Relaxed structures from a DFT study of Ge on Au's site at the intrinsic stacking fault on (111) in Au (Fm-3m)

They can include metastable forms, forms that only their symmetry keeps from distorting, and reference structures, such as a clean host or a free molecule. Many lattices were held, and may come from another functional. Learned potentials proposed many of the starting structures, and made any amorphous part.

A periodic cell with the fault and a point defect at one site (131 Au and 1 Ge atoms), relaxed in r2SCAN:
132
Lattice="8.7537 -5.054 0 0 10.108 0 0 0 26.2549" pbc="T T T"
Au 5.836 -3.37 2.361
Au 1.459 -0.843 2.36
Au 4.377 -0.842 2.36
Au 7.296 -0.842 2.361
Au 0 1.685 2.36
Au 2.918 1.685 2.36
Au 5.835 1.684 2.361
Au 1.459 4.212 2.36
Au 4.376 4.212 2.361
Au 7.295 4.212 2.36
Au -0.001 6.74 2.361
Au 2.918 6.74 2.361
Au 7.295 -4.211 4.743
Au 2.917 -1.684 4.743
Au 5.834 -1.684 4.741
Au 1.459 0.842 4.741
Au 4.376 0.843 4.743
Au 7.295 0.842 4.742
Au 0 3.369 4.743
Au 2.918 3.369 4.743
Au 5.838 3.37 4.741
Au 1.459 5.894 4.741
Au 4.377 5.896 4.742
Au 0.001 8.424 4.743
Au 4.376 -2.527 7.124
Au 7.293 -2.526 7.122
Au 0.001 0.001 7.126
Au 2.917 0.001 7.126
Au 5.835 0.001 7.124
Au 1.459 2.526 7.126
Au 4.378 2.528 7.122
Au 7.296 2.527 7.124
Au 0 5.053 7.124
Au 2.918 5.053 7.124
Au 5.837 5.055 7.124
Au 1.459 7.579 7.122
Au 5.834 -3.367 9.505
Au 1.459 -0.838 9.518
Au 4.376 -0.842 9.509
Au 7.292 -0.842 9.505
Au 0.004 1.683 9.518
Au 2.914 1.683 9.518
Au 5.838 1.687 9.505
Au 1.459 4.21 9.509
Au 4.379 4.212 9.505
Au 7.296 4.212 9.509
Au 0.001 6.736 9.505
Au 2.917 6.736 9.505
Au 7.299 -4.21 11.904
Au 2.915 -1.682 11.904
Au 5.835 -1.684 11.902
Ge 1.459 0.842 11.908
Au 4.373 0.844 11.904
Au 7.295 0.842 11.902
Au 0.001 3.365 11.904
Au 2.917 3.365 11.904
Au 5.837 3.37 11.902
Au 1.459 5.895 11.902
Au 4.377 5.896 11.902
Au 0.003 8.426 11.904
Au 5.833 -3.366 14.312
Au 1.459 -0.842 14.303
Au 4.374 -0.841 14.312
Au 7.291 -0.841 14.312
Au 0 1.684 14.303
Au 2.917 1.684 14.303
Au 5.839 1.688 14.312
Au 1.459 4.209 14.312
Au 4.381 4.213 14.312
Au 7.297 4.213 14.312
Au 0.001 6.735 14.312
Au 2.917 6.735 14.312
Au 7.294 -4.212 16.705
Au 2.918 -1.686 16.705
Au 5.836 -1.685 16.703
Au 1.459 0.842 16.701
Au 4.378 0.842 16.705
Au 7.295 0.842 16.706
Au -0.001 3.37 16.705
Au 2.919 3.37 16.705
Au 5.836 3.369 16.703
Au 1.459 5.896 16.703
Au 4.377 5.896 16.706
Au 0 8.422 16.705
Au 4.377 -2.527 19.087
Au 7.294 -2.527 19.085
Au 0.001 0 19.086
Au 2.917 0 19.086
Au 5.836 0 19.087
Au 1.459 2.526 19.086
Au 4.377 2.527 19.085
Au 7.295 2.527 19.087
Au 0 5.054 19.087
Au 2.918 5.054 19.087
Au 5.835 5.054 19.087
Au 1.459 7.581 19.085
Au 5.837 -3.37 21.468
Au 1.459 -0.843 21.468
Au 4.376 -0.842 21.467
Au 7.296 -0.843 21.468
Au 0 1.685 21.468
Au 2.918 1.685 21.468
Au 5.835 1.684 21.468
Au 1.459 4.211 21.467
Au 4.375 4.211 21.468
Au 7.295 4.212 21.467
Au 0 6.74 21.468
Au 2.918 6.74 21.468
Au 5.836 -1.685 23.849
Au 1.459 0.842 23.848
Au 5.836 3.369 23.849
Au 1.459 5.896 23.849
Au 7.294 -4.212 23.851
Au 2.918 -1.685 23.851
Au 4.377 0.842 23.851
Au 7.295 0.842 23.851
Au 0 3.37 23.851
Au 2.918 3.37 23.851
Au 4.377 5.896 23.851
Au 0 8.423 23.851
Au 4.377 -2.526 26.233
Au 7.294 -2.527 26.233
Au 0.001 0.001 26.232
Au 2.917 0.001 26.232
Au 5.835 0 26.233
Au 1.459 2.526 26.232
Au 4.377 2.527 26.233
Au 7.295 2.528 26.233
Au 0.001 5.053 26.233
Au 2.917 5.053 26.233
Au 5.837 5.054 26.233
Au 1.459 7.58 26.233

A periodic cell with the fault and a point defect at one site (131 Au and 1 Ge atoms), relaxed in r2SCAN:
132
Lattice="8.7537 -5.054 0 0 10.108 0 0 0 26.2549" pbc="T T T"
Au 5.836 -3.369 2.358
Au 1.459 -0.843 2.359
Au 4.377 -0.843 2.359
Au 7.292 -0.841 2.355
Au 0 1.685 2.359
Au 2.918 1.685 2.353
Au 5.836 1.685 2.359
Au 1.459 4.212 2.359
Au 4.377 4.212 2.359
Au 7.298 4.213 2.355
Au 0 6.739 2.358
Au 2.918 6.735 2.355
Au 7.295 -4.21 4.741
Au 5.834 -1.685 4.741
Au 8.751 -1.683 4.736
Au 1.461 0.843 4.74
Au 4.375 0.843 4.74
Au 7.294 0.844 4.741
Au 2.918 3.367 4.74
Au 5.839 3.371 4.736
Au 1.458 5.895 4.741
Au 4.378 5.895 4.741
Au 0.001 8.423 4.741
Au 2.918 8.42 4.736
Au 7.295 -2.526 7.123
Au 0 0 7.123
Au 2.918 0.007 7.131
Au 5.836 0 7.123
Au 8.753 -0.001 7.123
Au 1.465 2.524 7.131
Au 4.371 2.524 7.131
Au 7.294 2.528 7.123
Au 2.918 5.054 7.123
Au 5.837 5.053 7.123
Au 1.46 7.581 7.123
Au 4.376 7.581 7.123
Au 5.836 -3.369 9.507
Au 1.464 -0.835 9.511
Au 4.372 -0.835 9.511
Au 7.295 -0.843 9.509
Au 0.009 1.685 9.511
Au 5.827 1.685 9.511
Au 1.463 4.204 9.511
Au 4.373 4.204 9.511
Au 7.294 4.211 9.509
Au 0 6.739 9.507
Au 2.918 6.739 9.509
Ge 2.918 1.685 9.554
Au 5.838 -1.685 11.904
Au 8.752 -1.684 11.91
Au 1.459 0.842 11.908
Au 4.377 0.842 11.908
Au 7.296 0.841 11.904
Au 2.918 3.37 11.908
Au 5.838 3.37 11.91
Au 8.752 3.369 11.904
Au 1.46 5.899 11.904
Au 4.376 5.899 11.904
Au 7.293 5.895 11.904
Au 2.918 8.421 11.91
Au 5.836 -3.369 14.313
Au 8.751 -3.368 14.314
Au 4.377 -0.845 14.314
Au 7.291 -0.84 14.31
Au 2.918 1.685 14.314
Au 5.838 1.686 14.314
Au 1.457 4.213 14.314
Au 4.379 4.213 14.314
Au 7.298 4.214 14.31
Au 0 6.739 14.313
Au 2.918 6.735 14.31
Au 1.459 9.263 14.314
Au 7.294 -4.212 16.706
Au 2.918 -1.686 16.702
Au 5.836 -1.686 16.706
Au 1.459 0.842 16.704
Au 4.377 0.842 16.704
Au 7.296 0.842 16.706
Au -0.001 3.37 16.702
Au 2.918 3.369 16.704
Au 5.837 3.37 16.702
Au 1.459 5.897 16.706
Au 4.377 5.897 16.706
Au -0.001 8.422 16.706
Au 4.377 -2.525 19.085
Au 7.296 -2.528 19.085
Au 0.001 0.001 19.083
Au 2.918 -0.001 19.086
Au 5.835 0.001 19.083
Au 1.458 2.528 19.086
Au 4.378 2.528 19.086
Au 7.293 2.526 19.085
Au 0.002 5.053 19.085
Au 2.918 5.053 19.083
Au 5.834 5.053 19.085
Au 1.459 7.583 19.085
Au 5.836 -3.369 21.468
Au 1.458 -0.842 21.469
Au 4.378 -0.842 21.469
Au 7.296 -0.843 21.465
Au 0 1.684 21.469
Au 2.918 1.685 21.463
Au 5.836 1.684 21.469
Au 1.46 4.212 21.469
Au 4.376 4.212 21.469
Au 7.294 4.211 21.465
Au 0 6.739 21.468
Au 2.918 6.74 21.465
Au 7.296 -4.212 23.849
Au 5.836 -1.684 23.849
Au 8.752 -1.684 23.848
Au 1.46 0.843 23.849
Au 4.375 0.843 23.849
Au 7.294 0.842 23.849
Au 2.918 3.368 23.849
Au 5.837 3.37 23.848
Au 1.459 5.896 23.849
Au 4.376 5.896 23.849
Au 0 8.424 23.849
Au 2.918 8.422 23.848
Au 4.377 -2.526 26.232
Au 7.296 -2.528 26.232
Au 0.001 0.001 26.23
Au 2.918 -0.001 26.231
Au 5.835 0.001 26.23
Au 1.458 2.527 26.231
Au 4.378 2.527 26.231
Au 7.294 2.526 26.232
Au 0.001 5.053 26.232
Au 2.918 5.053 26.23
Au 5.835 5.053 26.232
Au 1.459 7.582 26.232

A periodic cell with the fault and a point defect at one site (131 Au and 1 Ge atoms), relaxed in r2SCAN:
132
Lattice="8.7537 -5.054 0 0 10.108 0 0 0 26.2549" pbc="T T T"
Au 5.833 -3.368 2.355
Au 1.458 -0.842 2.357
Au 4.377 -0.841 2.359
Au 7.294 -0.843 2.359
Au 0 1.684 2.357
Au 2.921 1.686 2.355
Au 5.837 1.684 2.359
Au 1.46 4.211 2.359
Au 4.377 4.213 2.359
Au 7.296 4.212 2.357
Au 0 6.735 2.355
Au 2.917 6.738 2.359
Au 7.298 -4.213 4.744
Au 2.918 -1.685 4.741
Au 5.835 -1.685 4.742
Au 1.456 0.841 4.744
Au 4.377 0.843 4.742
Au 7.295 0.842 4.742
Au 0 3.37 4.741
Au 2.919 3.369 4.742
Au 5.836 3.369 4.741
Au 1.458 5.896 4.742
Au 4.377 5.897 4.742
Au 0 8.427 4.744
Au 4.377 -2.527 7.127
Au 7.298 -2.533 7.127
Ge 0 0 7.14
Au 2.911 0 7.127
Au 5.836 0 7.127
Au 1.456 2.521 7.127
Au 4.377 2.527 7.127
Au 7.298 2.533 7.127
Au 0 5.054 7.127
Au 2.918 5.054 7.127
Au 5.842 5.054 7.127
Au 1.456 7.587 7.127
Au 5.835 -3.369 9.514
Au 1.457 -0.841 9.512
Au 4.377 -0.843 9.513
Au 7.295 -0.841 9.513
Au 0 1.682 9.512
Au 2.919 1.685 9.514
Au 5.835 1.685 9.513
Au 1.459 4.213 9.513
Au 4.376 4.211 9.513
Au 7.297 4.213 9.512
Au 0 6.737 9.514
Au 2.919 6.739 9.513
Au 7.296 -4.212 11.908
Au 2.922 -1.687 11.909
Au 5.838 -1.685 11.906
Au 1.458 0.842 11.908
Au 4.376 0.84 11.906
Au 7.293 0.844 11.906
Au 0 3.374 11.909
Au 2.916 3.369 11.906
Au 5.832 3.367 11.909
Au 1.46 5.898 11.906
Au 4.378 5.894 11.906
Au 0 8.425 11.908
Au 5.835 -3.369 14.31
Au 1.459 -0.842 14.31
Au 4.378 -0.841 14.311
Au 7.294 -0.842 14.311
Au 0 1.685 14.31
Au 2.919 1.685 14.31
Au 5.836 1.684 14.311
Au 1.46 4.212 14.311
Au 4.376 4.213 14.311
Au 7.295 4.212 14.31
Au 0 6.737 14.31
Au 2.918 6.738 14.311
Au 7.294 -4.211 16.702
Au 2.917 -1.684 16.701
Au 5.837 -1.685 16.702
Au 1.459 0.843 16.702
Au 4.376 0.842 16.702
Au 7.295 0.843 16.702
Au 0 3.368 16.701
Au 2.917 3.369 16.702
Au 5.837 3.37 16.701
Au 1.459 5.897 16.702
Au 4.378 5.896 16.702
Au 0 8.423 16.702
Au 4.377 -2.527 19.083
Au 7.295 -2.527 19.085
Au 0 0 19.082
Au 2.918 -0.001 19.085
Au 5.836 0 19.085
Au 1.458 2.527 19.085
Au 4.376 2.527 19.083
Au 7.294 2.527 19.085
Au 0 5.054 19.083
Au 2.918 5.054 19.085
Au 5.836 5.053 19.085
Au 1.459 7.581 19.085
Au 5.835 -3.369 21.466
Au 1.458 -0.842 21.466
Au 4.376 -0.842 21.467
Au 7.295 -0.843 21.467
Au 0 1.683 21.466
Au 2.919 1.685 21.466
Au 5.836 1.685 21.467
Au 1.459 4.211 21.467
Au 4.378 4.212 21.467
Au 7.296 4.212 21.466
Au 0 6.738 21.466
Au 2.918 6.739 21.467
Au 7.294 -4.211 23.849
Au 2.917 -1.684 23.848
Au 5.836 -1.685 23.849
Au 1.46 0.843 23.849
Au 4.376 0.842 23.849
Au 7.295 0.843 23.849
Au 0 3.368 23.848
Au 2.917 3.369 23.849
Au 5.837 3.37 23.848
Au 1.459 5.897 23.849
Au 4.378 5.896 23.849
Au 0 8.422 23.849
Au 4.374 -2.526 26.229
Au 7.294 -2.527 26.232
Au 0 0 26.227
Au 2.918 0 26.232
Au 5.836 0 26.231
Au 1.459 2.527 26.232
Au 4.379 2.528 26.229
Au 7.295 2.526 26.232
Au 0 5.051 26.229
Au 2.918 5.054 26.231
Au 5.835 5.054 26.232
Au 1.459 7.58 26.232

A periodic cell with the fault and a point defect at one site (131 Au and 1 Ge atoms), relaxed in r2SCAN:
132
Lattice="8.7537 -5.054 0 0 10.108 0 0 0 26.2549" pbc="T T T"
Au 5.836 -3.369 2.362
Au 1.464 -0.834 2.362
Au 4.372 -0.834 2.362
Au 7.295 -0.842 2.362
Au 0.01 1.685 2.362
Ge 2.918 1.685 2.355
Au 5.826 1.685 2.362
Au 1.464 4.203 2.362
Au 4.372 4.203 2.362
Au 7.295 4.212 2.362
Au 0 6.739 2.362
Au 2.918 6.738 2.362
Au 5.837 -1.684 4.749
Au 8.753 -1.684 4.749
Au 1.463 0.845 4.745
Au 4.373 0.845 4.745
Au 7.295 0.841 4.749
Au 2.918 3.364 4.745
Au 5.837 3.37 4.749
Au 8.753 3.37 4.749
Au 1.46 5.897 4.749
Au 4.376 5.897 4.749
Au 7.295 5.895 4.749
Au 2.918 8.422 4.749
Au 4.378 -2.525 7.13
Au 7.296 -2.529 7.13
Au 2.918 0.002 7.133
Au 5.84 -0.002 7.137
Au 1.46 2.526 7.133
Au 4.375 2.526 7.133
Au 7.294 2.525 7.13
Au 0.002 5.054 7.13
Au 2.918 5.059 7.137
Au 5.834 5.054 7.13
Au 8.75 5.052 7.137
Au 1.458 7.583 7.13
Au 5.836 -3.369 9.513
Au 8.753 -3.37 9.512
Au 4.378 -0.843 9.512
Au 7.299 -0.844 9.516
Au 2.918 1.685 9.518
Au 5.837 1.684 9.512
Au 1.459 4.213 9.512
Au 4.377 4.213 9.512
Au 7.291 4.209 9.516
Au 0 6.739 9.513
Au 2.918 6.743 9.516
Au 1.458 9.265 9.512
Au 7.296 -4.211 11.904
Au 2.918 -1.683 11.906
Au 5.835 -1.684 11.904
Au 1.458 0.842 11.904
Au 4.378 0.842 11.904
Au 7.294 0.843 11.904
Au 0.002 3.368 11.906
Au 2.918 3.37 11.904
Au 5.834 3.368 11.906
Au 1.459 5.895 11.904
Au 4.377 5.895 11.904
Au 0.001 8.424 11.904
Au 5.836 -3.369 14.311
Au 1.458 -0.842 14.311
Au 4.378 -0.842 14.311
Au 7.296 -0.843 14.307
Au 0 1.684 14.311
Au 2.918 1.685 14.305
Au 5.836 1.684 14.311
Au 1.46 4.212 14.311
Au 4.376 4.212 14.311
Au 7.293 4.211 14.307
Au 0 6.739 14.311
Au 2.918 6.74 14.307
Au 7.296 -4.212 16.702
Au 5.835 -1.684 16.702
Au 8.753 -1.684 16.701
Au 1.461 0.843 16.701
Au 4.375 0.843 16.701
Au 7.294 0.842 16.702
Au 2.918 3.367 16.701
Au 5.837 3.37 16.701
Au 1.459 5.896 16.702
Au 4.376 5.896 16.702
Au 0 8.424 16.702
Au 2.918 8.422 16.701
Au 4.377 -2.526 19.084
Au 7.296 -2.527 19.084
Au 0.002 0.001 19.081
Au 2.918 -0.001 19.082
Au 5.834 0.001 19.081
Au 1.458 2.528 19.082
Au 4.378 2.528 19.082
Au 7.294 2.527 19.084
Au 0.001 5.053 19.084
Au 2.918 5.052 19.081
Au 5.835 5.053 19.084
Au 1.459 7.582 19.084
Au 5.836 -3.369 21.464
Au 8.753 -3.369 21.465
Au 4.377 -0.843 21.465
Au 7.291 -0.84 21.461
Au 2.918 1.685 21.458
Au 5.837 1.685 21.465
Au 1.458 4.212 21.465
Au 4.378 4.212 21.465
Au 7.299 4.214 21.461
Au 0 6.739 21.464
Au 2.918 6.734 21.461
Au 1.459 9.264 21.465
Au 7.296 -4.21 23.847
Au 5.834 -1.685 23.847
Au 8.749 -1.682 23.84
Au 1.46 0.843 23.843
Au 4.376 0.843 23.843
Au 7.294 0.844 23.847
Au 2.918 3.368 23.843
Au 5.84 3.372 23.84
Au 1.458 5.894 23.847
Au 4.378 5.894 23.847
Au 0.002 8.423 23.847
Au 2.918 8.418 23.84
Au 7.294 -2.525 26.23
Au 2.918 0.004 26.23
Au 5.837 -0.001 26.228
Au 8.752 0 26.23
Au 1.462 2.525 26.23
Au 4.374 2.525 26.23
Au 7.295 2.529 26.23
Au 2.918 5.055 26.228
Au 5.837 5.054 26.23
Au 8.753 5.053 26.228
Au 1.46 7.58 26.23
Au 4.376 7.58 26.23

A periodic cell with the fault and a point defect at one site (131 Au and 1 Ge atoms), relaxed in r2SCAN:
132
Lattice="8.7537 -5.054 0 0 10.108 0 0 0 26.2549" pbc="T T T"
Au 5.835 -3.369 2.366
Au 1.455 -0.84 2.363
Au 4.377 -0.844 2.365
Au 7.296 -0.842 2.365
Au 0 1.68 2.363
Au 2.919 1.685 2.366
Au 5.835 1.685 2.365
Au 1.458 4.212 2.365
Au 4.377 4.21 2.365
Au 7.298 4.214 2.363
Au 0 6.737 2.366
Au 2.919 6.739 2.365
Au 5.838 -1.684 4.747
Au 4.376 0.84 4.747
Au 7.294 0.844 4.747
Au 2.916 3.37 4.747
Au 1.46 5.898 4.747
Au 4.378 5.894 4.747
Au 7.296 -4.212 4.751
Au 2.922 -1.687 4.754
Au 1.458 0.842 4.751
Au 0 3.374 4.754
Au 5.832 3.367 4.754
Au 0 8.425 4.751
Au 4.38 -2.529 7.133
Au 7.295 -2.526 7.129
Au 0 0 7.136
Au 2.919 0 7.129
Au 5.836 0 7.13
Au 1.459 2.528 7.129
Au 4.373 2.525 7.133
Au 7.294 2.526 7.129
Au 0 5.058 7.133
Au 2.918 5.054 7.13
Au 5.835 5.054 7.129
Au 1.46 7.58 7.129
Au 5.837 -3.37 9.512
Au 1.46 -0.843 9.511
Au 4.376 -0.842 9.51
Au 7.295 -0.844 9.51
Au 0 1.686 9.511
Au 2.917 1.684 9.512
Au 5.837 1.685 9.51
Au 1.459 4.21 9.51
Au 4.378 4.212 9.51
Au 7.294 4.211 9.511
Au 0 6.74 9.512
Au 2.917 6.739 9.51
Au 7.296 -4.212 11.903
Au 2.918 -1.685 11.904
Au 5.836 -1.685 11.903
Au 1.458 0.842 11.903
Au 4.376 0.843 11.903
Au 7.295 0.843 11.903
Au 0 3.369 11.904
Au 2.918 3.369 11.903
Au 5.836 3.369 11.904
Au 1.458 5.897 11.903
Au 4.377 5.897 11.903
Au 0 8.424 11.903
Au 5.836 -3.369 14.308
Au 1.458 -0.842 14.308
Au 4.376 -0.843 14.308
Au 7.295 -0.843 14.308
Au 0 1.684 14.308
Au 2.918 1.685 14.308
Au 5.836 1.685 14.308
Au 1.458 4.211 14.308
Au 4.377 4.211 14.308
Au 7.296 4.212 14.308
Au 0 6.739 14.308
Au 2.918 6.739 14.308
Au 7.294 -4.211 16.7
Au 2.917 -1.684 16.699
Au 5.837 -1.685 16.701
Au 1.46 0.843 16.7
Au 4.376 0.842 16.701
Au 7.295 0.844 16.701
Au 0 3.368 16.699
Au 2.917 3.369 16.701
Au 5.837 3.37 16.699
Au 1.459 5.898 16.701
Au 4.378 5.896 16.701
Au 0 8.422 16.7
Au 4.373 -2.525 19.079
Au 7.294 -2.526 19.083
Au 0 0 19.076
Au 2.919 0 19.083
Au 5.836 0 19.082
Au 1.46 2.528 19.083
Au 4.38 2.529 19.079
Au 7.295 2.526 19.083
Au 0 5.05 19.079
Au 2.918 5.054 19.082
Au 5.835 5.054 19.083
Au 1.459 7.58 19.083
Au 5.832 -3.367 21.458
Au 1.458 -0.842 21.461
Au 4.376 -0.84 21.464
Au 7.294 -0.844 21.464
Au 0 1.683 21.461
Au 2.922 1.687 21.458
Au 5.838 1.684 21.464
Au 1.46 4.21 21.464
Au 4.378 4.214 21.464
Au 7.296 4.212 21.461
Au 0 6.734 21.458
Au 2.916 6.738 21.464
Au 7.298 -4.214 23.848
Au 2.919 -1.685 23.845
Au 5.835 -1.685 23.847
Au 1.455 0.84 23.848
Au 4.377 0.844 23.847
Au 7.296 0.842 23.847
Au 0 3.371 23.845
Au 2.919 3.369 23.847
Au 5.835 3.369 23.845
Au 1.458 5.896 23.847
Au 4.377 5.898 23.847
Au 0 8.427 23.848
Au 4.377 -2.527 26.233
Au 7.3 -2.535 26.233
Ge 0 0 26.233
Au 2.908 0 26.233
Au 5.836 0 26.233
Au 1.454 2.519 26.233
Au 4.377 2.527 26.233
Au 7.3 2.535 26.233
Au 0 5.054 26.233
Au 2.918 5.054 26.233
Au 5.845 5.054 26.233
Au 1.454 7.589 26.233
